Relaxed structures: Fm-3m TaN(100) on F-43m InSb(100)

9 cells of TaN(100) on 4 of InSb(100), with [01-1] along [01-1]; the film is strained by −0.8% and −0.8% in the plane and +0.7% along its normal. The learned potential PET-MAD placed the film on the substrate, for up to three pairs of terminations. DFT then relaxed up to 6 Å on each side of the interface, with the rest of the substrate held and the rest of the film rigid, and the same atoms of each slab alone.

The strained slab of Fm-3m TaN(100) alone (54 N and 54 Ta atoms), relaxed in r2SCAN+rVV10:
108
Lattice="0 9.2313 0 -9.2313 0 0 0 0 25.6" pbc="T T F"
N -6.79 0.942 6.951
N -3.712 0.942 6.95
N -0.634 0.941 6.951
N -6.789 4.019 6.95
N -3.711 4.018 6.951
N -0.635 4.019 6.951
N -6.788 7.095 6.952
N -3.712 7.096 6.951
N -0.635 7.096 6.95
Ta -8.324 2.482 7.346
Ta -5.247 2.481 7.346
Ta -2.17 2.481 7.345
Ta -8.325 5.558 7.346
Ta -5.247 5.558 7.345
Ta -2.17 5.559 7.345
Ta -8.324 8.636 7.345
Ta -5.247 8.636 7.346
Ta -2.17 8.636 7.346
Ta -6.817 0.918 9.274
Ta -3.742 0.921 9.274
Ta -0.668 0.925 9.273
Ta -6.819 3.998 9.274
Ta -3.746 4.002 9.273
Ta -0.662 3.995 9.274
Ta -6.823 7.079 9.273
Ta -3.74 7.072 9.273
Ta -0.665 7.075 9.274
N -8.354 2.456 9.511
N -5.28 2.459 9.511
N -2.208 2.464 9.511
N -8.357 5.536 9.511
N -5.285 5.541 9.511
N -2.2 5.533 9.511
N -8.362 8.618 9.511
N -5.277 8.61 9.511
N -2.203 8.613 9.511
N -6.779 0.955 11.492
N -3.704 0.958 11.491
N -0.631 0.961 11.491
N -6.781 4.035 11.491
N -3.708 4.038 11.491
N -0.625 4.032 11.492
N -6.785 7.115 11.491
N -3.702 7.109 11.492
N -0.627 7.112 11.491
Ta -8.304 2.503 11.851
Ta -5.23 2.506 11.851
Ta -2.157 2.51 11.851
Ta -8.307 5.583 11.851
Ta -5.234 5.587 11.851
Ta -2.15 5.58 11.851
Ta -8.311 8.664 11.851
Ta -5.227 8.657 11.851
Ta -2.153 8.66 11.851
Ta -7.048 0.72 13.807
Ta -3.971 0.72 13.807
Ta -0.894 0.72 13.807
Ta -7.048 3.797 13.807
Ta -3.971 3.797 13.807
Ta -0.894 3.797 13.807
Ta -7.048 6.874 13.807
Ta -3.971 6.874 13.807
Ta -0.894 6.874 13.807
N -8.593 2.256 14.041
N -5.516 2.256 14.041
N -2.439 2.256 14.041
N -8.593 5.333 14.041
N -5.516 5.333 14.041
N -2.439 5.333 14.041
N -8.593 8.41 14.041
N -5.516 8.41 14.041
N -2.439 8.41 14.041
N -7.006 0.733 16.038
N -3.929 0.733 16.038
N -0.852 0.733 16.038
N -7.006 3.81 16.038
N -3.929 3.81 16.038
N -0.852 3.81 16.038
N -7.006 6.887 16.038
N -3.929 6.887 16.038
N -0.852 6.887 16.038
Ta -8.545 2.269 16.297
Ta -5.468 2.269 16.297
Ta -2.391 2.269 16.297
Ta -8.545 5.346 16.297
Ta -5.468 5.346 16.297
Ta -2.391 5.346 16.297
Ta -8.545 8.423 16.297
Ta -5.468 8.423 16.297
Ta -2.391 8.423 16.297
Ta -7.035 0.71 18.227
Ta -3.958 0.71 18.227
Ta -0.881 0.71 18.227
Ta -7.035 3.788 18.227
Ta -3.958 3.788 18.227
Ta -0.881 3.788 18.227
Ta -7.035 6.865 18.227
Ta -3.958 6.865 18.227
Ta -0.881 6.865 18.227
N -8.572 2.252 18.596
N -5.495 2.252 18.596
N -2.418 2.252 18.596
N -8.572 5.329 18.596
N -5.495 5.329 18.596
N -2.418 5.329 18.596
N -8.572 8.406 18.596
N -5.495 8.406 18.596
N -2.418 8.406 18.596

The interface (28 In, 54 N, 28 Sb and 54 Ta atoms), relaxed in r2SCAN+rVV10:
164
Lattice="0 9.2313 0 -9.2313 0 0 0 0 50.4" pbc="T T F"
Sb -9.226 2.305 7.246
Sb -4.61 6.92 7.246
In -9.227 0.554 9.353
In -9.225 4.045 9.358
In -4.611 5.17 9.353
In -4.609 8.661 9.358
Sb -6.917 0.003 10.882
Sb -2.305 0.004 10.884
Sb -6.92 4.62 10.884
Sb -2.301 4.619 10.882
In -6.903 2.314 12.542
In -2.329 2.313 12.541
In -6.944 6.929 12.541
In -2.288 6.929 12.542
Sb -4.616 2.308 14.164
Sb 0 2.308 14.164
Sb -4.616 6.923 14.164
Sb 0 6.923 14.164
In -4.616 0 15.796
In 0 0 15.796
In -4.616 4.616 15.796
In 0 4.616 15.796
Sb -6.923 0 17.428
Sb -2.308 0 17.428
Sb -6.923 4.616 17.428
Sb -2.308 4.616 17.428
In -6.923 2.308 19.06
In -2.308 2.308 19.06
In -6.923 6.923 19.06
In -2.308 6.923 19.06
Sb -4.616 2.308 20.692
Sb 0 2.308 20.692
Sb -4.616 6.923 20.692
Sb 0 6.923 20.692
In -4.616 0 22.324
In 0 0 22.324
In -4.616 4.616 22.324
In 0 4.616 22.324
Sb -6.923 0 23.956
Sb -2.308 0 23.956
Sb -6.923 4.616 23.956
Sb -2.308 4.616 23.956
In -2.3 2.335 25.525
In -2.327 6.916 25.541
In -6.877 6.906 25.633
In -6.833 2.306 25.68
Sb -4.548 6.935 27.209
Sb -0.06 6.958 27.2
Sb -4.442 2.227 27.338
Sb -0.114 2.274 27.324
Sb -0.904 4.699 28.74
In -3.844 4.71 28.814
In -3.995 9.088 29.053
In -0.571 9.119 29.12
In -6.845 3.465 29.166
Sb -6.891 0.285 29.384
N -8.419 6.403 31.508
N -5.338 6.399 31.503
N -2.271 6.382 31.504
N -8.426 3.334 31.65
N -5.352 3.336 31.636
N -2.272 3.365 31.573
Ta -3.833 4.872 31.714
Ta -0.702 4.887 31.767
Ta -6.883 4.922 31.87
Ta -6.88 7.867 31.903
Ta -3.796 7.885 31.927
Ta -0.742 7.879 31.937
N -2.274 0.242 31.962
Ta -6.88 1.796 31.974
Ta -3.784 1.864 32.027
Ta -0.779 1.871 32.032
N -8.463 0.237 32.054
N -5.313 0.233 32.051
Ta -8.482 6.376 33.842
Ta -5.35 6.35 33.844
Ta -2.329 6.362 33.832
Ta -8.449 3.227 33.897
Ta -5.373 3.255 33.896
Ta -2.316 3.284 33.875
Ta -8.483 0.205 34.091
Ta -5.441 0.218 34.092
Ta -2.308 0.153 34.06
N -6.922 4.821 34.087
N -0.747 4.82 34.103
N -3.834 1.7 34.223
N -0.794 1.718 34.232
N -3.834 4.823 34.212
N -6.923 7.896 34.167
N -3.873 7.926 34.189
N -0.77 7.896 34.19
N -6.928 1.74 34.251
N -2.267 3.34 36.147
N -8.421 6.389 36.106
N -5.341 6.387 36.119
N -2.263 6.389 36.114
N -8.425 3.344 36.154
N -5.351 3.34 36.157
N -8.415 0.245 36.282
N -5.338 0.245 36.276
N -2.26 0.245 36.256
Ta -6.882 1.821 36.507
Ta -3.8 1.819 36.497
Ta -0.733 1.824 36.501
Ta -6.882 4.883 36.476
Ta -3.802 4.87 36.466
Ta -0.724 4.879 36.469
Ta -6.864 7.906 36.479
Ta -3.787 7.91 36.486
Ta -0.717 7.912 36.489
Ta -8.676 0.003 38.456
Ta -5.599 0.003 38.456
Ta -2.522 0.003 38.456
Ta -8.676 3.08 38.456
Ta -5.599 3.08 38.456
Ta -2.522 3.08 38.456
Ta -8.676 6.157 38.456
Ta -5.599 6.157 38.456
Ta -2.522 6.157 38.456
N -7.143 1.539 38.691
N -4.066 1.539 38.691
N -0.989 1.539 38.691
N -7.143 4.617 38.691
N -4.066 4.617 38.691
N -0.989 4.617 38.691
N -7.143 7.694 38.691
N -4.066 7.694 38.691
N -0.989 7.694 38.691
N -8.634 0.016 40.687
N -5.557 0.016 40.687
N -2.479 0.016 40.687
N -8.634 3.094 40.687
N -5.557 3.094 40.687
N -2.479 3.094 40.687
N -8.634 6.171 40.687
N -5.557 6.171 40.687
N -2.479 6.171 40.687
Ta -7.096 1.552 40.947
Ta -4.019 1.552 40.947
Ta -0.941 1.552 40.947
Ta -7.096 4.629 40.947
Ta -4.019 4.629 40.947
Ta -0.941 4.629 40.947
Ta -7.096 7.707 40.947
Ta -4.019 7.707 40.947
Ta -0.941 7.707 40.947
Ta -8.662 3.071 42.877
Ta -5.585 3.071 42.877
Ta -2.508 3.071 42.877
Ta -8.662 6.148 42.877
Ta -5.585 6.148 42.877
Ta -2.508 6.148 42.877
Ta -8.662 9.225 42.877
Ta -5.585 9.225 42.877
Ta -2.508 9.225 42.877
N -7.123 1.535 43.246
N -4.045 1.535 43.246
N -0.968 1.535 43.246
N -7.123 4.612 43.246
N -4.045 4.612 43.246
N -0.968 4.612 43.246
N -7.123 7.689 43.246
N -4.045 7.689 43.246
N -0.968 7.689 43.246
